Relaxed structures from a DFT study of these cases:
- the reaction HfCp2Cl2 → HfC10H8Cl* + H* + H* + Cl* (in which further bonds part too; HfCp2Cl2 = dichlorobis(cyclopentadienyl)hafnium) on bare W(110)
- the reaction HfCp2Cl2 → Hf(C5H5)2Cl* + Cl* (HfCp2Cl2 = dichlorobis(cyclopentadienyl)hafnium) on bare W(110)
- dichlorobis(cyclopentadienyl)hafnium adsorbed on bare W(110)

They can include metastable forms and reference structures, such as a clean host or a free molecule. Learned potentials proposed many of the starting structures, and made any amorphous part.

A slab (C10Cl2H10HfW64), relaxed in r2SCAN+rVV10 with the first 32 atoms held:
87
Lattice="10.9511 0 0 -3.6504 10.3248 0 0 0 27.5" pbc="T T F"
W 0.913 1.291 6
W 3.65 1.291 6
W 6.388 1.291 6
W 9.126 1.291 6
W 0 3.872 6
W 2.738 3.872 6
W 5.476 3.872 6
W 8.213 3.872 6
W -0.913 6.453 6
W 1.825 6.453 6
W 4.563 6.453 6
W 7.301 6.453 6
W -1.825 9.034 6
W 0.913 9.034 6
W 3.65 9.034 6
W 6.388 9.034 6
W 0 0 8.235
W 2.738 0 8.235
W 5.476 0 8.235
W 8.213 0 8.235
W -0.913 2.581 8.235
W 1.825 2.581 8.235
W 4.563 2.581 8.235
W 7.301 2.581 8.235
W -1.825 5.162 8.235
W 0.913 5.162 8.235
W 3.65 5.162 8.235
W 6.388 5.162 8.235
W -2.738 7.744 8.235
W 0 7.744 8.235
W 2.738 7.744 8.235
W 5.476 7.744 8.235
W 0.91 1.294 10.473
W 3.652 1.29 10.464
W 6.386 1.293 10.484
W 9.121 1.295 10.48
W -0.003 3.871 10.475
W 2.741 3.871 10.487
W 5.475 3.873 10.49
W 8.214 3.874 10.477
W -0.907 6.449 10.479
W 1.828 6.45 10.484
W 4.564 6.451 10.466
W 7.304 6.451 10.473
W -1.829 9.031 10.479
W 0.915 9.032 10.473
W 3.647 9.035 10.473
W 6.391 9.039 10.477
W 10.947 0.001 12.643
W 1.825 2.563 12.636
W 10.029 2.575 12.636
W -1.814 5.171 12.633
W -2.732 7.746 12.639
W -0.012 7.758 12.642
W 2.74 7.764 12.629
W 5.479 7.764 12.607
W -0.916 10.31 12.613
W 1.822 10.305 12.63
W 4.581 10.309 12.641
W 4.52 2.615 12.695
W 7.33 2.56 12.665
W 3.686 5.125 12.692
W 0.888 5.181 12.666
W 6.387 5.183 12.659
Cl 5.781 1.989 14.776
H 6.941 5.591 14.817
Cl 2.474 5.703 14.813
H 1.275 2.431 15.046
H 3.327 0.775 15.548
C 6.262 5.337 15.643
H 4.819 7.023 15.637
Hf 4.17 3.874 15.72
C 2.003 2.525 15.852
C 5.225 6.156 16.139
C 3.041 1.625 16.151
H 7.267 3.552 16.513
C 6.504 4.311 16.594
C 1.962 3.506 16.88
H 1.254 4.317 16.947
C 3.665 2.05 17.346
C 4.801 5.627 17.375
C 5.612 4.495 17.666
H 4.5 1.565 17.829
C 2.969 3.195 17.813
H 4.016 6.03 17.998
H 5.561 3.884 18.552
H 3.176 3.74 18.72

A slab (C10Cl2H10HfW64), relaxed in r2SCAN+rVV10 with the first 32 atoms held:
87
Lattice="10.9511 0 0 -3.6504 10.3248 0 0 0 27.5" pbc="T T F"
W 0.913 1.291 6
W 3.65 1.291 6
W 6.388 1.291 6
W 9.126 1.291 6
W 0 3.872 6
W 2.738 3.872 6
W 5.476 3.872 6
W 8.213 3.872 6
W -0.913 6.453 6
W 1.825 6.453 6
W 4.563 6.453 6
W 7.301 6.453 6
W -1.825 9.034 6
W 0.913 9.034 6
W 3.65 9.034 6
W 6.388 9.034 6
W 0 0 8.235
W 2.738 0 8.235
W 5.476 0 8.235
W 8.213 0 8.235
W -0.913 2.581 8.235
W 1.825 2.581 8.235
W 4.563 2.581 8.235
W 7.301 2.581 8.235
W -1.825 5.162 8.235
W 0.913 5.162 8.235
W 3.65 5.162 8.235
W 6.388 5.162 8.235
W -2.738 7.744 8.235
W 0 7.744 8.235
W 2.738 7.744 8.235
W 5.476 7.744 8.235
W 0.91 1.291 10.454
W 3.653 1.273 10.463
W 6.376 1.289 10.48
W 9.106 1.295 10.464
W -0.015 3.884 10.472
W 2.751 3.865 10.468
W 5.48 3.869 10.485
W 8.214 3.881 10.498
W 1.836 6.449 10.472
W -0.913 6.469 10.468
W 4.568 6.451 10.492
W 7.322 6.457 10.49
W -1.815 9.039 10.469
W 0.919 9.028 10.477
W 3.639 9.037 10.478
W 6.392 9.032 10.477
W 8.222 0.01 12.61
W 10.939 0.011 12.622
W -0.877 2.529 12.619
W 4.514 2.532 12.639
W 1.792 2.576 12.607
W 0.918 5.16 12.585
W -0.012 7.724 12.624
W 2.732 7.752 12.628
W -0.948 10.31 12.589
W 6.375 5.195 12.708
W -2.712 7.716 12.659
W 5.408 7.807 12.658
W 1.862 10.314 12.692
W 7.298 2.656 12.775
W -1.793 5.139 12.782
W 3.667 5.117 12.759
C 8.993 3.269 14.436
H 9.911 2.595 14.622
Cl 6.773 7.027 14.554
H 2.72 5.638 14.664
Cl 4.788 1.232 14.917
Hf 5.39 3.767 15.023
C 9.146 4.624 15.042
C 7.756 2.663 15.068
H -0.818 5.061 15.192
H 7.786 1.598 15.291
C 3.369 5.103 15.401
H 2.374 3.117 15.594
C 3.082 3.836 15.981
C 8.205 4.716 16.098
H 4.732 6.731 16.061
C 7.421 3.568 16.181
C 4.348 5.736 16.217
H 8.174 5.532 16.81
H 6.936 3.244 17.098
C 3.928 3.664 17.094
C 4.705 4.845 17.243
H 3.97 2.788 17.726
H 5.44 5.028 18.013

A slab (C10Cl2H10HfW64), relaxed in r2SCAN+rVV10 with the first 32 atoms held:
87
Lattice="10.9511 0 0 -3.6504 10.3248 0 0 0 27.5" pbc="T T F"
W 0.913 1.291 6
W 3.65 1.291 6
W 6.388 1.291 6
W 9.126 1.291 6
W 0 3.872 6
W 2.738 3.872 6
W 5.476 3.872 6
W 8.213 3.872 6
W -0.913 6.453 6
W 1.825 6.453 6
W 4.563 6.453 6
W 7.301 6.453 6
W -1.825 9.034 6
W 0.913 9.034 6
W 3.65 9.034 6
W 6.388 9.034 6
W 0 0 8.235
W 2.738 0 8.235
W 5.476 0 8.235
W 8.213 0 8.235
W -0.913 2.581 8.235
W 1.825 2.581 8.235
W 4.563 2.581 8.235
W 7.301 2.581 8.235
W -1.825 5.162 8.235
W 0.913 5.162 8.235
W 3.65 5.162 8.235
W 6.388 5.162 8.235
W -2.738 7.744 8.235
W 0 7.744 8.235
W 2.738 7.744 8.235
W 5.476 7.744 8.235
W 5.49 3.886 10.446
W 0.922 1.282 10.487
W 3.633 1.278 10.479
W 6.389 1.291 10.467
W 9.116 1.293 10.485
W 0.014 3.86 10.483
W 2.742 3.86 10.464
W 8.217 3.87 10.47
W 1.837 6.448 10.479
W -0.911 6.452 10.468
W 4.558 6.457 10.486
W 7.301 6.465 10.48
W -1.83 9.03 10.48
W 0.916 9.038 10.482
W 3.647 9.034 10.491
W 6.397 9.04 10.47
W 10.02 2.566 12.619
W 4.578 2.655 12.578
W 6.437 5.141 12.601
W -1.82 5.152 12.639
W 0.906 5.162 12.606
W -0.004 7.699 12.611
W 8.203 7.731 12.643
W 4.554 10.324 12.627
W 7.301 10.308 12.632
W 7.277 2.562 12.711
W 3.671 5.148 12.682
W 5.499 7.744 12.685
W 2.682 7.76 12.668
W -0.919 10.32 12.687
W 1.846 10.299 12.694
W 1.861 2.576 12.769
H 0.853 2.876 14.454
Cl 3.981 6.903 14.614
H 7.679 2.64 14.74
Cl 0.53 10.231 14.928
C 1.75 2.744 15.172
Hf 4.211 2.434 15.372
C 6.782 2.686 15.402
H 6.391 4.883 15.524
H 2.22 4.895 15.58
H 1.555 0.607 15.747
C 2.24 3.87 15.921
C 6.255 3.892 15.938
C 1.862 1.606 16.02
H 6.723 0.598 16.155
C 6.449 1.634 16.291
C 5.61 3.58 17.15
C 2.485 1.996 17.213
C 2.672 3.406 17.169
C 5.717 2.181 17.365
H 5.155 4.298 17.811
H 2.734 1.347 18.04
H 3.063 4.012 17.968
H 5.331 1.636 18.212

A slab (C10Cl2H10HfW64), relaxed in r2SCAN+rVV10 with the first 32 atoms held:
87
Lattice="10.9511 0 0 -3.6504 10.3248 0 0 0 27.5" pbc="T T F"
W 0.913 1.291 6
W 3.65 1.291 6
W 6.388 1.291 6
W 9.126 1.291 6
W 0 3.872 6
W 2.738 3.872 6
W 5.476 3.872 6
W 8.213 3.872 6
W -0.913 6.453 6
W 1.825 6.453 6
W 4.563 6.453 6
W 7.301 6.453 6
W -1.825 9.034 6
W 0.913 9.034 6
W 3.65 9.034 6
W 6.388 9.034 6
W 0 0 8.235
W 2.738 0 8.235
W 5.476 0 8.235
W 8.213 0 8.235
W -0.913 2.581 8.235
W 1.825 2.581 8.235
W 4.563 2.581 8.235
W 7.301 2.581 8.235
W -1.825 5.162 8.235
W 0.913 5.162 8.235
W 3.65 5.162 8.235
W 6.388 5.162 8.235
W -2.738 7.744 8.235
W 0 7.744 8.235
W 2.738 7.744 8.235
W 5.476 7.744 8.235
W 0.907 1.299 10.486
W 3.655 1.287 10.464
W 6.401 1.28 10.48
W 9.137 1.282 10.48
W 0.006 3.876 10.464
W 2.742 3.868 10.483
W 5.476 3.871 10.468
W 8.228 3.863 10.48
W 4.567 6.45 10.483
W 7.305 6.45 10.464
W -0.912 6.455 10.478
W 1.825 6.453 10.487
W -1.835 9.042 10.481
W 0.912 9.033 10.478
W 3.648 9.027 10.465
W 6.378 9.037 10.486
W 2.754 0.004 12.637
W 1.86 2.592 12.611
W 4.574 2.57 12.64
W 7.258 2.613 12.62
W -1.82 5.178 12.623
W 0.914 5.163 12.635
W 3.653 5.16 12.648
W 6.402 5.157 12.641
W 2.737 7.741 12.634
W 5.477 7.707 12.611
W 8.215 7.727 12.636
W 1.813 10.315 12.623
W 0.005 7.74 12.651
W -3.625 10.307 12.726
W -0.9 2.591 12.754
W 4.557 10.31 12.754
C 8.4 1.806 14.515
C -0.302 1.128 14.787
H 7.52 2.432 14.769
C 6.132 10.232 14.788
C 8.36 0.342 14.889
C 9.769 2.328 14.889
H 0.669 1.13 15.262
H 6.45 9.315 15.263
H -0.948 3.244 15.423
H 3.922 10.143 15.422
H 6.017 1.855 16.392
H 7.582 4.049 16.398
Hf 9.101 1.309 16.963
C 6.742 2.116 17.151
C 7.569 3.275 17.155
Cl 0.268 1.967 17.842
Cl 5.526 9.417 17.842
C 7.019 1.382 18.323
C 8.349 3.248 18.33
H 6.574 0.44 18.6
H 9.095 3.973 18.612
C 8.023 2.07 19.045
H 8.482 1.74 19.964

A slab (C10Cl2H10HfW64), relaxed in r2SCAN+rVV10 with the first 32 atoms held:
87
Lattice="10.9511 0 0 -3.6504 10.3248 0 0 0 27.5" pbc="T T F"
W 0.913 1.291 6
W 3.65 1.291 6
W 6.388 1.291 6
W 9.126 1.291 6
W 0 3.872 6
W 2.738 3.872 6
W 5.476 3.872 6
W 8.213 3.872 6
W -0.913 6.453 6
W 1.825 6.453 6
W 4.563 6.453 6
W 7.301 6.453 6
W -1.825 9.034 6
W 0.913 9.034 6
W 3.65 9.034 6
W 6.388 9.034 6
W 0 0 8.235
W 2.738 0 8.235
W 5.476 0 8.235
W 8.213 0 8.235
W -0.913 2.581 8.235
W 1.825 2.581 8.235
W 4.563 2.581 8.235
W 7.301 2.581 8.235
W -1.825 5.162 8.235
W 0.913 5.162 8.235
W 3.65 5.162 8.235
W 6.388 5.162 8.235
W -2.738 7.744 8.235
W 0 7.744 8.235
W 2.738 7.744 8.235
W 5.476 7.744 8.235
W 0.913 1.288 10.467
W 3.663 1.284 10.477
W 6.396 1.295 10.468
W 9.132 1.305 10.461
W 0.001 3.873 10.479
W 2.726 3.865 10.458
W 5.479 3.875 10.482
W 8.208 3.88 10.47
W -0.926 6.446 10.453
W 1.822 6.451 10.486
W 4.556 6.461 10.509
W 7.288 6.459 10.482
W -1.823 9.031 10.474
W 0.926 9.027 10.489
W 3.638 9.028 10.505
W 6.381 9.044 10.47
W 2.679 0.043 12.613
W 8.27 0.044 12.629
W 4.56 2.545 12.596
W -0.888 2.59 12.615
W 1.827 2.582 12.64
W -1.828 5.187 12.622
W 0.932 5.165 12.621
W -2.728 7.758 12.613
W -3.639 10.314 12.644
W 7.242 2.601 12.665
W 6.452 5.12 12.664
W 3.61 5.155 12.664
W -0.001 7.763 12.665
W 5.447 7.777 12.732
W 2.743 7.736 12.768
W 1.83 10.302 12.785
C 1.285 8.507 14.415
Cl 5.117 5.696 14.634
H 0.19 8.115 14.602
Cl 8.061 1.61 14.825
H 4.389 0.346 14.902
C 1.504 9.886 14.999
H 2.253 6.614 15.2
C 2.287 7.696 15.209
Hf 4.303 9.307 15.213
H 7.009 7.628 15.388
H -3.583 10.296 15.357
C 6.479 8.345 15.997
C 6.668 9.749 15.979
C 2.142 9.735 16.288
C 2.51 8.391 16.446
C 5.531 8.046 17.001
C 5.844 10.31 16.986
H 5.794 0.17 17.057
H 9.41 1.035 17.22
H 5.176 7.059 17.258
H 2.836 7.916 17.357
C 5.145 9.265 17.615
H 4.429 9.379 18.416

A slab (C10Cl2H10HfW64), relaxed in r2SCAN+rVV10 with the first 32 atoms held:
87
Lattice="10.9511 0 0 -3.6504 10.3248 0 0 0 27.5" pbc="T T F"
W 0.913 1.291 6
W 3.65 1.291 6
W 6.388 1.291 6
W 9.126 1.291 6
W 0 3.872 6
W 2.738 3.872 6
W 5.476 3.872 6
W 8.213 3.872 6
W -0.913 6.453 6
W 1.825 6.453 6
W 4.563 6.453 6
W 7.301 6.453 6
W -1.825 9.034 6
W 0.913 9.034 6
W 3.65 9.034 6
W 6.388 9.034 6
W 0 0 8.235
W 2.738 0 8.235
W 5.476 0 8.235
W 8.213 0 8.235
W -0.913 2.581 8.235
W 1.825 2.581 8.235
W 4.563 2.581 8.235
W 7.301 2.581 8.235
W -1.825 5.162 8.235
W 0.913 5.162 8.235
W 3.65 5.162 8.235
W 6.388 5.162 8.235
W -2.738 7.744 8.235
W 0 7.744 8.235
W 2.738 7.744 8.235
W 5.476 7.744 8.235
W 0.909 1.282 10.462
W 3.64 1.295 10.489
W 6.379 1.297 10.48
W 9.125 1.29 10.48
W 0.015 3.859 10.485
W 2.752 3.873 10.478
W 5.471 3.877 10.482
W 8.22 3.868 10.464
W 1.836 6.444 10.479
W -0.91 6.452 10.466
W 4.566 6.456 10.469
W 7.305 6.451 10.481
W -1.82 9.031 10.482
W 0.916 9.032 10.464
W 3.651 9.037 10.478
W 6.388 9.031 10.487
W 7.316 2.586 12.636
W 10.024 2.569 12.633
W -1.816 5.148 12.635
W 0.876 5.181 12.633
W 6.425 5.17 12.609
W -2.733 7.736 12.649
W 0.02 7.738 12.637
W 2.744 7.772 12.614
W 5.483 7.752 12.636
W -3.649 10.321 12.633
W -0.912 10.285 12.612
W 1.828 10.318 12.636
W 4.577 2.575 12.723
W 3.684 5.179 12.738
W 4.568 10.319 12.654
W 1.813 2.558 12.771
C 1.915 4.38 14.574
H 3.541 5.983 14.581
C 3.349 2.545 14.749
C 4.189 3.778 14.746
C 1.923 2.925 14.862
H 1.008 4.939 14.887
C 3.262 4.94 14.988
H 5.16 3.761 15.231
H 3.692 1.655 15.263
H 1.286 2.485 15.618
H 5.897 6.222 15.623
H 4.195 8.233 16.058
C 5.428 6.451 16.573
C 4.54 7.53 16.806
Hf 3.233 5.442 17.169
Cl 1.127 6.425 17.405
C 5.6 5.751 17.79
H 6.203 4.868 17.938
Cl 3.171 3.351 18.213
C 4.163 7.499 18.168
H 3.474 8.176 18.649
C 4.809 6.393 18.777
H 4.71 6.086 19.807

A slab (C10Cl2H10HfW64), relaxed in r2SCAN+rVV10 with the first 32 atoms held:
87
Lattice="10.9511 0 0 -3.6504 10.3248 0 0 0 27.5" pbc="T T F"
W 0.913 1.291 6
W 3.65 1.291 6
W 6.388 1.291 6
W 9.126 1.291 6
W 0 3.872 6
W 2.738 3.872 6
W 5.476 3.872 6
W 8.213 3.872 6
W -0.913 6.453 6
W 1.825 6.453 6
W 4.563 6.453 6
W 7.301 6.453 6
W -1.825 9.034 6
W 0.913 9.034 6
W 3.65 9.034 6
W 6.388 9.034 6
W 0 0 8.235
W 2.738 0 8.235
W 5.476 0 8.235
W 8.213 0 8.235
W -0.913 2.581 8.235
W 1.825 2.581 8.235
W 4.563 2.581 8.235
W 7.301 2.581 8.235
W -1.825 5.162 8.235
W 0.913 5.162 8.235
W 3.65 5.162 8.235
W 6.388 5.162 8.235
W -2.738 7.744 8.235
W 0 7.744 8.235
W 2.738 7.744 8.235
W 5.476 7.744 8.235
W 0.914 1.285 10.469
W 3.647 1.272 10.473
W 6.389 1.296 10.482
W 9.11 1.299 10.48
W -0.003 3.868 10.461
W 2.743 3.861 10.464
W 5.472 3.86 10.496
W 8.199 3.877 10.476
W -0.905 6.443 10.453
W 1.834 6.447 10.472
W 4.574 6.449 10.489
W 7.302 6.464 10.463
W -1.818 9.025 10.495
W 0.914 9.034 10.49
W 3.658 9.031 10.483
W 6.383 9.042 10.472
W 10.947 0.001 12.639
W -0.897 2.586 12.603
W 1.831 2.563 12.606
W -1.779 5.174 12.604
W 0.9 5.166 12.599
W 2.789 7.71 12.62
W -2.723 7.756 12.591
W 4.554 10.297 12.625
W 2.695 0.041 12.669
W 4.555 2.565 12.678
W 3.637 5.121 12.731
W 6.447 5.2 12.654
W 0.025 7.71 12.678
W 5.457 7.755 12.7
W 1.855 10.298 12.662
W 7.276 2.618 12.781
H 8.228 2.01 14.466
H 2.585 5.465 14.461
Cl 0.339 9.447 14.597
Cl 6.468 6.451 14.853
C 7.561 2.579 15.207
H 2.552 2.798 15.152
Hf 5.523 3.987 15.249
C 3.287 4.935 15.187
H 8.679 4.483 15.49
C 3.095 3.585 15.656
H 6.189 0.94 15.852
C 7.975 3.761 15.879
C 6.647 1.894 16.072
H 4.139 6.711 16.224
C 3.904 5.659 16.251
C 3.658 3.49 16.934
C 7.269 3.854 17.09
C 6.482 2.674 17.224
C 4.163 4.768 17.301
H 3.677 2.596 17.537
H 7.353 4.652 17.813
H 5.863 2.431 18.072
H 4.653 5.013 18.232

A slab (C10Cl2H10HfW64), relaxed in r2SCAN+rVV10 with the first 32 atoms held:
87
Lattice="10.9511 0 0 -3.6504 10.3248 0 0 0 27.5" pbc="T T F"
W 0.913 1.291 6
W 3.65 1.291 6
W 6.388 1.291 6
W 9.126 1.291 6
W 0 3.872 6
W 2.738 3.872 6
W 5.476 3.872 6
W 8.213 3.872 6
W -0.913 6.453 6
W 1.825 6.453 6
W 4.563 6.453 6
W 7.301 6.453 6
W -1.825 9.034 6
W 0.913 9.034 6
W 3.65 9.034 6
W 6.388 9.034 6
W 0 0 8.235
W 2.738 0 8.235
W 5.476 0 8.235
W 8.213 0 8.235
W -0.913 2.581 8.235
W 1.825 2.581 8.235
W 4.563 2.581 8.235
W 7.301 2.581 8.235
W -1.825 5.162 8.235
W 0.913 5.162 8.235
W 3.65 5.162 8.235
W 6.388 5.162 8.235
W -2.738 7.744 8.235
W 0 7.744 8.235
W 2.738 7.744 8.235
W 5.476 7.744 8.235
W 0.903 1.27 10.461
W 3.649 1.292 10.487
W 6.386 1.293 10.488
W 9.116 1.287 10.488
W 0.011 3.87 10.476
W 2.745 3.901 10.464
W 5.486 3.868 10.477
W 8.217 3.878 10.46
W -0.899 6.445 10.477
W 1.833 6.455 10.477
W 4.571 6.455 10.478
W 7.307 6.451 10.476
W -1.832 9.034 10.487
W 0.896 9.035 10.47
W 3.641 9.04 10.486
W 6.373 9.023 10.478
W 1.83 2.569 12.631
W 10.017 2.58 12.632
W -1.8 5.13 12.619
W 6.414 5.143 12.638
W -2.703 7.728 12.644
W 2.73 7.742 12.62
W -0.005 7.751 12.62
W 0.013 0.025 12.729
W 5.428 0.015 12.674
W 4.513 2.622 12.655
W 7.291 2.589 12.67
W 3.639 5.19 12.67
W 5.469 7.736 12.664
W -0.907 10.314 12.7
W 4.589 10.28 12.666
W 0.928 5.156 12.751
H 6.736 6.808 13.743
H 5.848 9.403 13.791
C 1.585 0.98 14.29
C 0.313 1.795 14.264
Cl 6.938 0.907 14.591
H 4.433 5.585 15.068
Cl 0.363 5.193 15.205
Hf 2.11 3.329 15.264
H 5.286 3.059 15.429
C 1.963 0.899 15.692
C 0.007 2.091 15.662
C 4.018 4.867 15.774
H 2.817 0.343 16.048
H -0.873 2.625 15.99
C 4.481 3.53 15.976
C 0.954 1.47 16.49
C 3.044 5.144 16.754
H 2.499 6.069 16.85
C 3.781 2.998 17.079
H 3.913 2.011 17.493
C 2.873 3.986 17.547
H 0.943 1.486 17.572
H 2.194 3.883 18.381

A slab (C10Cl2H10HfW64), relaxed in r2SCAN+rVV10 with the first 32 atoms held:
87
Lattice="10.9511 0 0 -3.6504 10.3248 0 0 0 27.5" pbc="T T F"
W 0.913 1.291 6
W 3.65 1.291 6
W 6.388 1.291 6
W 9.126 1.291 6
W 0 3.872 6
W 2.738 3.872 6
W 5.476 3.872 6
W 8.213 3.872 6
W -0.913 6.453 6
W 1.825 6.453 6
W 4.563 6.453 6
W 7.301 6.453 6
W -1.825 9.034 6
W 0.913 9.034 6
W 3.65 9.034 6
W 6.388 9.034 6
W 0 0 8.235
W 2.738 0 8.235
W 5.476 0 8.235
W 8.213 0 8.235
W -0.913 2.581 8.235
W 1.825 2.581 8.235
W 4.563 2.581 8.235
W 7.301 2.581 8.235
W -1.825 5.162 8.235
W 0.913 5.162 8.235
W 3.65 5.162 8.235
W 6.388 5.162 8.235
W -2.738 7.744 8.235
W 0 7.744 8.235
W 2.738 7.744 8.235
W 5.476 7.744 8.235
W 0.91 1.291 10.466
W 3.645 1.292 10.486
W 6.38 1.293 10.481
W 9.118 1.295 10.481
W 0.014 3.859 10.482
W 2.756 3.895 10.471
W 5.48 3.876 10.493
W 8.239 3.864 10.477
W -0.909 6.443 10.467
W 1.822 6.453 10.478
W 4.566 6.456 10.472
W 7.303 6.45 10.48
W -1.823 9.025 10.474
W 0.89 9.033 10.457
W 3.638 9.039 10.481
W 6.382 9.026 10.474
W -1.816 5.143 12.635
W 6.387 5.169 12.638
W -2.721 7.709 12.643
W 5.471 7.724 12.637
W -0.019 7.778 12.625
W 2.741 7.786 12.602
W 4.598 10.287 12.635
W 7.246 10.254 12.6
W 1.836 2.547 12.677
W -0.9 2.563 12.728
W 4.544 2.649 12.699
W 7.333 2.579 12.672
W 0.885 5.217 12.653
W 3.678 5.159 12.707
W -0.934 10.319 12.708
W 1.796 10.312 12.658
H -2.239 10.321 14.269
H -0.464 1.578 14.377
C 1.767 1.164 14.508
Cl 5.872 1.57 14.54
C 0.606 2.15 14.494
Cl 2.086 5.641 14.835
Hf 3.251 3.475 15.382
H 6.34 4.085 15.607
C 2.388 1.292 15.845
C 0.673 2.824 15.8
H 4.737 6.185 15.941
H -0.036 3.58 16.107
H 3.081 0.56 16.238
C 5.491 4.127 16.275
C 4.654 5.246 16.467
C 1.572 2.165 16.626
C 5.032 3.089 17.128
H 5.47 2.109 17.233
C 3.681 4.906 17.439
H 1.675 2.348 17.683
H 2.888 5.548 17.794
C 3.932 3.584 17.86
H 3.394 3.044 18.621
